Relaxed structures: amorphous SiO2/HfO2 with an oxide layer of 75% B and 25% Ta

Each slab has the added oxide between SiO2 below and HfO2 above. Learned potentials melted, quenched and relaxed it. DFT then relaxed only its middle, for up to 12 steps.

A slab (B6Hf24O110Si24Ta2), relaxed in r2SCAN:
166
Lattice="10.5 0 0 0 10.5 0 0 0 29" pbc="T T F"
O 3.003 5.303 5.3
O 2.218 7.992 5.333
O 0.328 6.162 5.533
O 0.389 10.054 5.57
Si 1.937 6.441 5.838
O 3.007 0.001 5.863
O 3.948 2.685 5.854
O 8.006 0.011 5.991
Si 4.059 4.326 6.146
O 5.602 4.932 6.08
O 9.13 8.247 6.059
Si 1.809 9.397 6.096
O 8.254 5.712 6.298
Si 9.542 6.713 6.411
Si 9.46 9.825 6.354
Si 3.913 1.186 6.572
O 5.473 0.71 6.729
Si 6.841 5.403 7.077
Si 6.946 0.243 7.235
O 2.064 6.485 7.463
O 3.537 4.511 7.627
O 1.465 8.93 7.658
O 9.767 10.467 7.844
O 6.519 6.773 7.901
O 10.076 6.903 7.938
O 3.166 1.264 8.018
O 7.048 4.171 8.133
O 6.835 9.361 8.104
O 7.665 1.368 8.186
Si 1.074 7.456 8.299
Si 9.141 1.09 8.86
Si 6.793 7.977 8.96
O 10.055 2.446 9.096
Si 3.381 4.255 9.181
O 3.721 9.546 9.393
Si 3.082 0.539 9.462
O 4.772 3.485 9.493
O 1.946 3.561 9.502
Si 6.337 3.87 9.58
O 1.36 7.39 9.858
O 8.098 7.71 9.92
O 3.411 5.66 9.97
O 5.615 7.976 10.049
O 1.589 0.38 10.121
O 8.969 0.313 10.245
Si 0.502 3.228 10.184
O 7.13 2.711 10.396
O 3.938 1.353 10.551
O 6.345 5.176 10.564
Si 4.423 8.826 10.669
O 10.273 4.538 10.835
Si 2.482 6.679 10.785
O 3.41 7.817 11.426
O 0.787 2.381 11.529
Si 8.393 7.612 11.527
Si 1.301 0.857 11.671
Si 8.994 0.094 11.831
O 4.893 9.859 11.805
O 9.78 6.852 11.859
Si 7.008 2.44 11.995
O 1.715 5.909 11.958
Si 4.249 0.841 12.111
Si 0.149 5.517 12.093
O 8.398 9.119 12.131
Si 6.509 5.332 12.165
O 0.045 0.068 12.338
O 8.153 1.367 12.444
O 5.537 1.871 12.36
O 7.315 6.714 12.362
O 2.64 0.776 12.567
O 7.178 3.925 12.696
O 5.146 5.555 13.072
O 0.05 4.879 13.614
O 4.526 0.551 14.045
O 6.773 10.137 14.186
B 5.927 0.662 14.32
B 1.983 7.096 14.522
O 0.714 7.604 14.469
O 2.116 5.716 14.553
O 3.207 7.714 14.573
B 0.858 5.056 14.724
Ta 4.628 6.391 14.692
O 6.379 1.883 14.829
O 6.032 7.447 15.127
B 3.922 0.049 15.247
O 9.015 8.199 15.301
B 10.379 8.198 15.416
O 2.623 0.003 15.541
Hf 7.251 8.989 15.706
O 0.585 4.733 16.005
O 4.635 5.195 16.084
O 4.958 10.236 16.101
O 8.457 0.336 16.279
Ta 7.355 2.23 16.379
O 0.498 8.751 16.487
O 7.394 4.02 16.732
B 9.409 0.891 17.09
O 9.138 2.246 17.287
Hf 1.755 10.011 17.318
O 6.562 8.967 17.641
O 6.311 1.487 17.711
O 3.376 8.921 17.772
O 10.461 0.537 17.859
Hf 1.216 5.26 17.893
O 2.952 6.42 17.85
O 9.956 6.484 17.893
O 3.185 0.974 18.006
O 6.572 6.128 18.127
Hf 4.602 5.201 18.159
Hf 4.907 10.179 18.166
O 2.726 3.935 18.344
Hf 8.416 5.144 18.277
O 10.407 4.039 18.766
O 5.054 3.535 19.193
O 1.29 8.914 19.217
Hf 9.972 2.2 19.41
Hf 3.191 2.316 19.422
Hf 3.05 7.728 19.432
Hf 6.735 7.778 19.396
O 8.077 3.624 19.492
Hf 10.114 7.786 19.483
O 8.449 8.79 19.466
Hf 6.62 2.314 19.605
O 4.953 8.819 19.691
O 4.895 1.05 19.935
O 8.307 1.124 19.948
O 1.327 1.581 19.938
O 4.628 6.283 19.884
O 1.328 6.364 19.887
O 8.366 6.305 19.956
O 3.073 2.288 21.597
O 6.57 2.289 21.594
O 10.071 2.291 21.594
O 3.073 7.536 21.581
O 6.576 7.54 21.58
O 10.079 7.537 21.578
O 3.076 5.007 21.78
O 6.574 5.01 21.773
O 10.075 5.009 21.778
O 3.074 10.261 21.785
O 6.573 10.263 21.788
O 10.076 10.263 21.782
Hf 1.325 0.877 22.076
Hf 4.824 0.878 22.081
Hf 8.325 0.878 22.078
Hf 1.326 6.124 22.061
Hf 4.825 6.126 22.059
Hf 8.325 6.127 22.059
Hf 3.075 3.542 23.179
Hf 6.574 3.545 23.174
Hf 10.073 3.543 23.176
Hf 3.074 8.785 23.169
Hf 6.575 8.787 23.17
Hf 10.076 8.786 23.166
O 8.322 2.249 23.55
O 1.324 7.488 23.537
O 4.828 7.493 23.532
O 8.327 7.494 23.532
O 1.32 2.244 23.551
O 4.826 2.247 23.554
O 1.325 4.686 23.594
O 4.826 4.691 23.595
O 8.322 4.692 23.593
O 1.324 9.93 23.598
O 4.821 9.934 23.603
O 8.328 9.935 23.599

A slab (B6Hf24O110Si24Ta2), relaxed in r2SCAN:
166
Lattice="10.5 0 0 0 10.5 0 0 0 29" pbc="T T F"
O 2.867 2.865 5.433
O 5.545 3.432 5.399
O 0.218 3.483 5.395
O 0.972 0.906 5.531
O 7.656 1.917 5.468
O 0.403 8.743 5.588
O 8.999 10.304 5.588
O 10.279 6.094 5.705
O 8.203 4.44 5.804
Si 1.363 2.436 5.922
Si 7.058 3.302 6.016
O 2.228 7.192 6.118
Si 0.024 10.211 6.109
Si 9.795 4.607 6.155
Si 7.805 0.562 6.333
Si 4.264 2.882 6.279
Si 0.621 7.326 6.328
O 6.435 10.212 6.329
O 4.045 9.175 6.578
O 4.459 1.349 6.808
Si 3.308 7.849 7.126
Si 5.028 10.358 7.111
O 4.31 6.599 7.416
O 1.403 2.57 7.543
O 4.238 3.925 7.536
O 6.815 3.069 7.587
O 0.079 10.281 7.747
O 10.083 4.404 7.767
O 8.265 0.832 7.878
O 2.075 5.135 7.948
O 0.199 7.421 7.913
Si 3.682 5.298 8.17
Si 1.043 3.939 8.343
O 2.537 8.238 8.515
O 5.268 10.115 8.69
Si 9.358 0.05 8.799
Si 6.948 3.464 9.142
Si 1.115 7.862 9.18
O 8.687 9.109 9.213
O 6.859 5.062 9.448
O 8.401 3.03 9.718
O 3.927 5.473 9.74
O 5.672 2.816 9.904
O 1.316 3.681 9.904
O 9.688 0.874 10.123
O 1.171 6.594 10.209
O 0.704 9.075 10.203
Si 5.318 9.83 10.265
Si 8.111 8.519 10.612
O 6.582 8.957 10.7
O 8.109 6.906 10.783
O 4.033 8.953 10.771
Si 9.142 2.197 10.896
Si 7.073 5.681 10.939
O 3.278 2.2 11.058
O 5.329 0.623 11.186
Si 4.897 2.17 11.182
Si 4.135 5.604 11.31
O 5.618 6.151 11.542
O 10.397 2.753 11.709
Ta 1.806 3.312 11.722
Si 1.372 6.541 11.81
O 9.055 9.117 11.787
Si 0.168 9.192 11.756
O 3.118 6.887 11.927
O 7.983 1.921 12.004
O 7.591 4.55 11.974
O 3.475 4.41 12.08
Si 3.842 8.398 12.248
O 0.721 0.04 12.419
O 1.1 5.087 12.364
O 5.588 2.826 12.51
O 0.726 7.835 12.5
Si 7.162 3.153 12.713
B 0.782 1.046 13.327
O 1.741 2.059 13.305
O 5.071 8.305 13.331
O 3.015 9.22 13.396
O 7.666 3.215 14.236
B 4.156 8.946 14.197
O 10.483 1.114 14.44
O 6.072 5.365 14.966
O 10.007 3.944 15.315
B 0.706 4.652 15.426
O 8.653 6.758 15.373
Hf 8.835 2.043 15.469
O 1.888 3.968 15.543
O 0.743 6.025 15.502
O 4.282 9.154 15.509
O 2.71 0.625 15.821
Hf 1.477 2.044 15.753
Hf 7.85 4.931 15.769
O 3.357 7.054 16.02
O 0.134 9.002 16.183
O 8.018 0.46 16.294
B 3.547 8.318 16.356
Hf 4.969 5.906 16.481
Ta 10.135 7.205 16.477
O 5.168 1.665 16.709
O 7.863 3.037 16.837
O 10.338 1.686 16.997
O 6.759 5.337 17.397
Hf 9.455 10.083 17.439
Hf 3.78 0.565 17.51
O 9.279 5.612 17.498
O 5.569 7.602 17.469
O 3.125 8.967 17.508
O 4.253 4.488 17.646
O 8.624 8.331 17.629
Hf 6.688 1.654 17.932
O 2.382 2.122 17.859
O 0.722 7.158 18.32
Hf 7.412 6.912 18.399
O 5.628 10.396 18.49
B 2.345 3.167 18.749
B 4.621 3.725 18.691
O 8.539 0.901 18.93
O 5.774 3.094 18.949
O 0.458 10.356 18.877
O 1.112 3.706 19
Hf 10.214 1.983 19.199
Hf 10.236 5.406 19.24
Hf 4.927 8.589 19.203
Hf 1.775 8.771 19.29
O 3.451 3.474 19.526
O 9.139 3.616 19.609
O 3.213 10.267 19.566
O 3.276 7.436 19.678
O 8.895 6.764 19.768
O 6.316 7.403 19.882
O 4.83 1.837 21.319
O 10.081 1.838 21.321
O 4.833 5.339 21.321
O 10.083 5.338 21.322
O 4.832 8.837 21.322
O 10.082 8.837 21.321
O 2.303 1.836 21.515
O 7.554 1.835 21.515
O 2.303 5.334 21.516
O 7.554 5.334 21.517
O 2.304 8.833 21.517
O 7.553 8.835 21.517
Hf 3.417 0.085 21.804
Hf 8.667 0.085 21.803
Hf 3.417 3.584 21.804
Hf 8.669 3.584 21.805
Hf 3.418 7.084 21.806
Hf 8.668 7.085 21.805
Hf 0.832 1.833 22.905
Hf 6.081 1.833 22.905
Hf 0.832 5.333 22.907
Hf 6.082 5.333 22.906
Hf 0.832 8.831 22.906
Hf 6.082 8.832 22.905
O 1.977 0.083 23.327
O 4.785 0.088 23.277
O 7.227 0.083 23.327
O 10.036 0.087 23.278
O 1.978 3.583 23.33
O 4.786 3.587 23.276
O 7.228 3.583 23.329
O 10.035 3.587 23.279
O 1.976 7.081 23.329
O 4.785 7.087 23.28
O 7.226 7.082 23.328
O 10.035 7.088 23.281

A slab (B6Hf24O110Si24Ta2), relaxed in r2SCAN:
166
Lattice="10.5 0 0 0 10.5 0 0 0 29" pbc="T T F"
O 1.528 5.65 5.373
O 10.086 7.745 5.472
O 4.692 8.739 5.514
O 2.846 0.21 5.622
O 0.362 1.265 5.648
O 2.357 2.89 5.574
O 7.409 8.107 5.561
O 3.949 4.829 5.998
O 2.122 8.178 5.993
O 8.904 10.155 6.042
Si 1.901 1.433 6.136
Si 2.369 4.428 6.128
Si 0.961 7.053 6.054
Si 8.849 8.543 6.194
Si 3.306 9.261 6.22
O 8.444 2.309 6.274
O 6.804 4.389 6.287
Si 5.981 8.136 6.324
Si 9.491 1.085 6.494
Si 5.364 5.053 6.768
O 5.612 6.641 6.807
Si 8.04 3.655 7.097
O 9.398 4.539 7.349
O 1.598 4.3 7.583
O 0.579 6.617 7.572
O 6.166 9.104 7.632
O 1.927 1.31 7.769
O 8.875 8.168 7.768
O 3.611 9.394 7.82
O 9.86 1.13 8.081
Si 0.256 5.11 8.087
O 5.057 4.369 8.198
O 7.438 3.297 8.574
Si 4.966 9.235 8.711
Si 0.757 1.27 8.885
Si 6.122 3.882 9.345
Si 8.898 8.192 9.352
O 4.756 7.825 9.613
O 0.192 5.062 9.7
O 0.616 2.603 9.769
O 8.759 6.647 9.792
O 5.1 10.395 9.806
O 1.32 0.19 9.926
O 10.298 8.766 9.857
O 5.471 2.691 10.21
O 7.792 9.054 10.166
O 6.409 5.078 10.413
O 2.965 3.208 10.728
Si 9.732 5.78 10.784
O 2.439 7.155 10.908
Si 0.315 9.894 10.897
Si 4.011 7.518 11.038
Si 1.439 2.928 11.109
Si 4.349 2.644 11.361
Si 4.944 10.255 11.428
O 9.716 0.357 11.569
O 8.624 5.043 11.714
Si 7.15 5.708 11.718
O 0.029 6.725 11.78
O 7.021 7.309 11.84
O 4.08 8.945 11.83
Si 7.492 8.855 11.768
O 4.289 1.136 11.942
O 4.539 6.266 11.952
O 1.13 9.125 12.045
O 0.492 3.86 12.119
Si 1.377 7.53 12.079
O 6.388 9.998 12.102
O 1.328 1.807 12.323
O 4.668 3.614 12.599
B 0.286 2.626 12.802
O 8.619 9.054 12.9
Si 4.871 5.14 13.078
O 6.522 5.274 13.217
O 9.755 2.165 13.508
Ta 9.4 0.236 13.551
O 1.811 7.204 13.582
O 3.991 5.299 14.393
O 0.388 10.165 14.462
O 2.657 0.391 14.678
O 8.128 0.427 14.891
B 1.699 9.987 14.889
B 3.032 4.568 15.059
O 9.757 6.712 15.169
Ta 1.031 6.921 15.33
O 5.876 0.861 15.4
O 1.861 5.204 15.373
O 3.157 3.287 15.509
Hf 7.736 5.387 15.501
O 1.899 8.845 15.637
Hf 4.039 1.357 15.714
O 9.162 4.003 15.675
B 7.125 0.503 15.859
O 6.307 4.163 15.887
O 6.446 7.079 16.039
B 5.741 7.465 17.096
O 3.691 0.028 17.214
O 7.41 0.226 17.151
O 1.333 7.167 17.233
O 0.915 2.247 17.311
O 4.346 7.718 17.275
O 4.392 2.398 17.469
Hf 9.611 3.561 17.518
O 8.084 5.371 17.501
O 4.188 4.946 17.648
O 7.746 2.753 17.728
O 0.804 4.724 17.735
Hf 2.594 8.837 17.735
Hf 2.525 3.599 17.806
Hf 5.994 3.746 17.822
O 0.567 9.607 18.053
O 6.263 7.392 18.424
B 9.995 9.078 18.749
O 9.674 7.731 18.865
Hf 0.848 1.073 18.986
Hf 7.646 1.107 18.971
Hf 0.884 6.217 19.03
Hf 4.3 6.347 19.027
Hf 4.37 0.944 19.062
O 9.612 2.047 19.129
Hf 7.938 6.432 19.126
O 2.557 2.225 19.268
O 5.965 2.268 19.34
O 2.625 7.495 19.292
O 2.556 4.969 19.509
O 6.138 5.095 19.476
O 9.555 5.118 19.532
O 9.328 10.024 19.487
O 2.627 10.155 19.475
O 5.981 10.254 19.526
O 0.792 0.886 21.163
O 4.293 0.885 21.165
O 7.795 0.888 21.164
O 0.795 6.135 21.162
O 4.294 6.135 21.16
O 7.793 6.137 21.162
O 0.798 3.609 21.358
O 4.296 3.608 21.359
O 7.796 3.61 21.358
O 0.8 8.86 21.36
O 4.296 8.858 21.36
O 7.796 8.86 21.359
Hf 2.547 4.723 21.646
Hf 6.046 4.724 21.646
Hf 9.547 4.724 21.645
Hf 2.549 9.974 21.65
Hf 6.046 9.974 21.649
Hf 9.548 9.973 21.647
Hf 0.796 2.137 22.747
Hf 4.296 2.138 22.749
Hf 7.797 2.138 22.747
Hf 0.797 7.387 22.746
Hf 4.296 7.386 22.747
Hf 7.795 7.388 22.746
O 2.544 0.846 23.119
O 6.046 0.845 23.119
O 9.546 0.841 23.119
O 2.548 6.095 23.116
O 6.044 6.094 23.116
O 9.545 6.092 23.117
O 2.547 3.286 23.176
O 6.047 3.286 23.173
O 9.546 3.283 23.17
O 2.547 8.535 23.178
O 6.046 8.535 23.175
O 9.547 8.532 23.17

A slab (B6Hf24O110Si24Ta2), relaxed in r2SCAN:
166
Lattice="10.5 0 0 0 10.5 0 0 0 29" pbc="T T F"
O 2.196 9.582 5.204
O 3.457 1.497 5.343
O 4.907 9.695 5.362
O 2.229 6.995 5.489
O 3.56 4.339 5.586
O 10.252 8.343 5.719
Si 3.481 10.419 5.774
Si 1.383 8.343 5.923
O 7.583 8.795 5.974
Si 3.714 2.834 6.273
Si 2.72 5.62 6.253
Si 6.082 9.27 6.439
O 10.402 2.577 6.484
O 9.355 0.16 6.559
O 1.267 4.969 6.573
Si 9.071 9.065 6.63
O 5.261 2.635 6.793
Si 0.986 3.529 7.247
O 6.335 0.138 7.254
Si 9.438 1.567 7.34
O 5.471 8.047 7.303
O 2.467 2.821 7.37
O 3.37 10.364 7.415
O 7.912 2.169 7.493
O 3.667 6.087 7.499
O 1.453 8.596 7.529
Si 6.341 1.71 7.609
O 9.073 8.654 8.219
Si 4.519 7.212 8.312
Si 2.511 9.425 8.432
O 0.241 3.894 8.621
O 10.253 1.353 8.734
O 9.43 6.233 8.959
O 3.45 8.221 9.023
O 5.96 1.788 9.153
O 5.476 6.534 9.423
Si 9.165 7.723 9.543
O 1.581 10.184 9.473
Si 9.742 4.768 9.559
O 8.209 4.242 9.855
Si 0.642 0.878 10.003
O 7.709 7.771 10.293
O 4.205 10.465 10.261
Si 5.147 1.277 10.412
O 1.64 2.044 10.479
O 10.364 8.172 10.593
Si 6.248 7.175 10.703
O 4.236 2.505 10.855
B 8.079 3.366 10.885
O 9.13 2.521 11.047
O 10.433 4.86 11.023
O 1.843 6.573 11.2
O 5.225 8.299 11.275
O 10.322 0.416 11.367
O 6.223 0.852 11.543
Si 2.768 2.591 11.502
Si 4.037 9.362 11.456
O 2.526 4.172 11.569
Si 1.169 7.99 11.581
O 2.473 8.964 11.563
O 7.027 3.292 11.76
Si 1.317 5.167 11.774
O 6.444 6.098 11.893
Si 9.583 1.575 12.283
Si 6.789 1.912 12.609
O 2.771 1.889 12.94
O 4.34 10.078 12.895
O 8.195 1.257 13.114
O 0.753 7.885 13.167
O 0.04 2.334 13.305
O 1.04 5.247 13.381
Si 6.321 6.088 13.499
O 5.651 2.116 13.791
O 5.077 7.048 13.88
O 6.303 4.599 14.111
O 7.637 6.806 14.114
Hf 1.516 1.777 14.49
Ta 0.996 6.648 14.633
Ta 4.665 0.004 14.675
B 4.091 7.518 14.665
O 0.844 10.479 14.746
Si 5.397 3.45 14.842
O 3.003 6.724 14.914
O 3.909 4.042 14.972
O 9.696 6.481 15.14
B 8.358 6.671 15.239
O 4.134 8.772 15.229
O 6.387 10.437 15.299
B 0.196 9.485 15.382
O 3.458 1.057 15.622
O 9.365 9.459 15.624
O 1.045 8.41 15.816
O 1.414 2.542 16.268
O 5.894 2.882 16.25
O 1.383 5.411 16.264
Hf 7.959 0.063 16.543
O 7.833 6.724 16.519
Hf 3.542 5.239 16.633
O 5.491 5.893 16.651
O 9.046 1.593 16.859
B 6.624 6.348 17.212
B 0.495 5.438 17.368
Hf 2.595 1.734 17.589
O 3.674 3.552 17.744
O 3.063 6.829 17.815
Hf 1.809 8.3 17.759
O 2.883 10.049 17.838
O 10.47 4.332 17.867
O 0.243 6.704 17.864
O 7.733 9.198 18.008
O 7.594 3.697 18.168
O 6.638 0.991 18.287
Hf 5.683 2.782 18.296
O 0.014 9.155 18.268
Hf 9.409 2.76 18.45
O 6.875 6.497 18.539
Hf 8.979 7.588 18.582
O 1.036 1.528 18.892
O 4.124 1.458 19.12
O 9.012 1.025 19.647
Hf 3.823 10.13 19.729
Hf 7.375 10.267 19.718
Hf 7.532 4.933 19.833
Hf 0.181 10.404 19.789
O 8.938 6.359 20
O 5.792 3.737 20.08
O 2.023 9.175 20.106
O 5.555 9.29 20.108
O 8.987 9.011 20.227
O 8.996 3.619 20.276
O 0.293 4.971 21.879
O 3.792 4.97 21.881
O 7.295 4.972 21.88
O 0.293 10.219 21.861
O 3.79 10.218 21.861
O 7.292 10.219 21.863
O 0.295 2.448 22.07
O 3.797 2.446 22.07
O 7.296 2.448 22.071
O 0.293 7.693 22.062
O 3.795 7.694 22.064
O 7.294 7.693 22.063
Hf 2.044 8.811 22.346
Hf 5.545 8.81 22.346
Hf 9.045 8.809 22.346
Hf 2.046 3.562 22.366
Hf 5.545 3.562 22.366
Hf 9.045 3.564 22.366
Hf 0.295 0.973 23.449
Hf 3.795 0.972 23.449
Hf 7.296 0.973 23.45
Hf 0.294 6.229 23.459
Hf 3.794 6.23 23.46
Hf 7.294 6.23 23.46
O 2.042 4.938 23.834
O 5.544 4.938 23.834
O 9.043 4.938 23.835
O 2.046 10.185 23.814
O 5.543 10.184 23.813
O 9.047 10.183 23.814
O 2.046 2.123 23.885
O 5.547 2.122 23.888
O 9.045 2.122 23.888
O 2.043 7.379 23.879
O 5.544 7.38 23.881
O 9.044 7.379 23.881

A slab (B6Hf24O110Si24Ta2), relaxed in r2SCAN:
166
Lattice="10.5 0 0 0 10.5 0 0 0 29" pbc="T T F"
O 2.8 1.732 5.187
O 3.78 4.45 5.281
O 2.109 9.531 5.42
O 5.702 6.305 5.535
O 2.849 6.98 5.612
Si 4.111 5.93 5.931
Si 3.501 2.99 5.97
O 8.087 7.658 6.006
Si 2.239 0.499 6.118
O 0.204 7.961 6.318
Si 1.842 8.138 6.261
O 8.111 5.045 6.408
Si 7.133 6.383 6.408
O 0.777 1.049 6.545
O 4.866 2.257 6.46
O 9.102 10.183 6.523
O 8.94 2.442 6.833
Si 9.228 8.556 6.775
Si 9.775 1.052 7.132
O 2.535 3.349 7.234
O 3.264 0.193 7.399
Si 8.142 3.76 7.433
O 4.159 5.885 7.555
O 6.579 3.515 7.711
O 2.259 8.384 7.83
Si 5.511 2.351 7.934
O 6.653 6.576 7.95
O 4.837 8.443 7.964
Si 3.508 9.333 8.293
Si 5.133 6.892 8.398
O 8.918 8.432 8.366
O 6.283 1.079 8.58
O 9.939 0.973 8.752
Si 2.794 3.078 8.803
O 8.663 4.085 8.944
O 4.367 2.756 9.003
O 1.741 2.036 9.41
O 2.697 4.488 9.639
O 4.676 6.413 9.883
Si 8.464 8.575 9.911
O 3.632 9.671 9.857
Si 0.285 1.637 10.003
Si 6.837 0.889 10.099
O 7.746 10.03 10.181
Si 8.58 3.547 10.444
O 7.442 7.393 10.421
O 7.583 2.256 10.582
Si 3.754 5.251 10.606
O 10.064 2.926 10.699
O 9.788 8.325 10.805
O 5.484 0.79 10.96
O 0.468 0.56 11.183
Si 4.241 10.311 11.223
O 8.131 4.879 11.269
O 4.696 4.139 11.38
Si 7.449 6.32 11.648
O 2.905 5.986 11.785
O 2.985 0.542 11.934
O 1.48 8.811 12.062
Si 0.105 7.966 12.155
O 6.013 6.056 12.307
O 4.81 9.257 12.317
Si 1.514 10.442 12.259
O 0.165 6.372 12.461
Si 5.385 4.634 12.785
O 8.197 7.043 12.892
Si 2.767 5.606 13.355
O 9.796 8.649 13.438
O 6.523 3.737 13.479
O 9.391 4.094 13.557
B 8.524 8.166 13.566
B 4.987 9.701 13.606
O 1.52 4.61 13.672
Si 0.03 5.271 13.691
O 1.144 0.256 13.789
O 4.165 4.933 13.828
O 5.657 0.395 13.882
O 2.381 6.99 14.156
O 7.655 8.803 14.405
O 4.455 8.993 14.613
Ta 8.015 3.444 14.742
B 5.971 0.941 15.101
O 10.194 5.98 15.111
O 6.985 1.829 15.233
B 2.689 7.441 15.376
Hf 0.96 10.258 15.657
O 7.696 4.87 15.835
O 9.407 0.025 15.929
O 2.21 8.625 15.939
O 9.285 2.729 16.037
O 3.625 6.745 16.13
Ta 7.96 9.182 16.241
O 5.408 0.51 16.306
O 1.995 1.181 16.358
Hf 4.443 9.11 16.561
Hf 9.2 5.865 16.805
O 9.074 7.869 16.783
O 6.293 8.474 16.755
Hf 9.279 1.457 17.537
B 3.846 6.497 17.494
O 0.107 5.193 17.91
O 0.498 10.34 17.946
O 7.692 10.41 17.871
O 3.955 5.27 17.982
O 4.013 2.361 18.13
O 4.082 7.679 18.174
O 3.822 10.271 18.162
Hf 2.157 1.346 18.377
Hf 5.729 1.39 18.443
O 7.648 2.47 18.356
O 7.427 5.782 18.415
O 0.218 2.405 18.527
B 6.544 6.453 19.256
Hf 3.886 4.009 19.547
O 6.392 7.76 19.486
O 9.227 8.126 19.509
Hf 7.421 4.051 19.64
Hf 0.625 4.214 19.567
O 2.248 2.872 19.741
O 1.93 8.072 19.684
Hf 3.596 8.982 19.721
Hf 0.328 9.247 19.655
Hf 7.673 9.332 19.691
O 5.689 2.927 19.841
O 5.83 0.077 19.983
O 2.217 0.098 20.096
O 9.232 0.16 20.142
O 2.257 5.299 20.144
O 5.845 5.5 20.061
O 9.225 4.744 20.164
O 0.483 4.16 21.76
O 3.984 4.159 21.757
O 7.484 4.157 21.759
O 0.482 9.409 21.757
O 3.984 9.407 21.758
O 7.483 9.408 21.758
O 0.483 1.436 21.954
O 3.984 1.434 21.953
O 7.484 1.435 21.955
O 0.485 6.687 21.951
O 3.984 6.685 21.955
O 7.485 6.684 21.954
Hf 2.233 0.323 22.239
Hf 5.734 0.322 22.242
Hf 9.232 0.324 22.242
Hf 2.233 5.573 22.242
Hf 5.734 5.573 22.242
Hf 9.234 5.572 22.242
Hf 0.484 2.908 23.343
Hf 3.984 2.908 23.341
Hf 7.484 2.91 23.343
Hf 0.484 8.158 23.34
Hf 3.984 8.159 23.342
Hf 7.485 8.157 23.342
O 2.237 4.203 23.715
O 5.73 4.203 23.715
O 9.23 4.205 23.717
O 2.232 9.453 23.713
O 5.733 9.453 23.715
O 9.232 9.453 23.715
O 2.233 1.762 23.765
O 5.733 1.762 23.766
O 9.234 1.764 23.767
O 2.233 7.012 23.767
O 5.734 7.012 23.767
O 9.236 7.012 23.767
